Relaxed crystal structures

CuSi2N3 (Cmc21), relaxed in HSE06:
{"group": "Cmc2_1", "cell": {"a": 9.215, "b": 5.298, "c": 4.864}, "sites": [["Si", "8b", 0.1678, 0.34, 0], ["Cu", "4a", 0, 0.1413, 0.5123], ["N", "8b", 0.1996, 0.3604, 0.3563], ["N", "4a", 0, 0.2364, 0.9204]]}

CuScPN3 (Cc), relaxed in HSE06:
{"group": "Cc", "cell": {"a": 9.921, "b": 5.738, "c": 4.735, "beta": 90.19}, "sites": [["Sc", "4a", 0.165, 0.319, 0.975], ["Cu", "4a", 0.8125, 0.371, 1.004], ["P", "4a", -0.0052, 0.1588, 0.5005], ["N", "4a", 0.1323, 0.3151, 0.442], ["N", "4a", 0.8581, 0.2892, 0.4235], ["N", "4a", 0.0049, 0.0982, 0.8431]]}

LiScPN3 (Cc), relaxed in HSE06:
{"group": "Cc", "cell": {"a": 9.963, "b": 5.729, "c": 4.614, "beta": 89.45}, "sites": [["Sc", "4a", 0.165, 0.3198, 0.975], ["Li", "4a", 0.8418, 0.3474, 0.9923], ["P", "4a", -0.0087, 0.1622, 0.5159], ["N", "4a", 0.1308, 0.3133, 0.455], ["N", "4a", 0.8558, 0.2941, 0.4433], ["N", "4a", 0.0013, 0.1025, 0.8687]]}

CuHf2N3 (Cmc21), relaxed in HSE06:
{"group": "Cmc2_1", "cell": {"a": 10.508, "b": 5.871, "c": 5.5}, "sites": [["Hf", "8b", 0.1617, 0.3195, 0], ["Cu", "4a", 0, 0.1748, 0.5202], ["N", "8b", 0.1786, 0.3515, 0.3735], ["N", "4a", 0, 0.17, 0.8936]]}

CuHf2N3 (Cmcm), relaxed in HSE06:
{"group": "Cmcm", "cell": {"a": 11.666, "b": 6.659, "c": 4.248}, "sites": [["Hf", "8g", 0.1603, 0.3211, 0.25], ["Cu", "4c", 0, 0.8716, 0.25], ["N", "8g", 0.1907, 0.6411, 0.25], ["N", "4c", 0, 0.1998, 0.25]]}
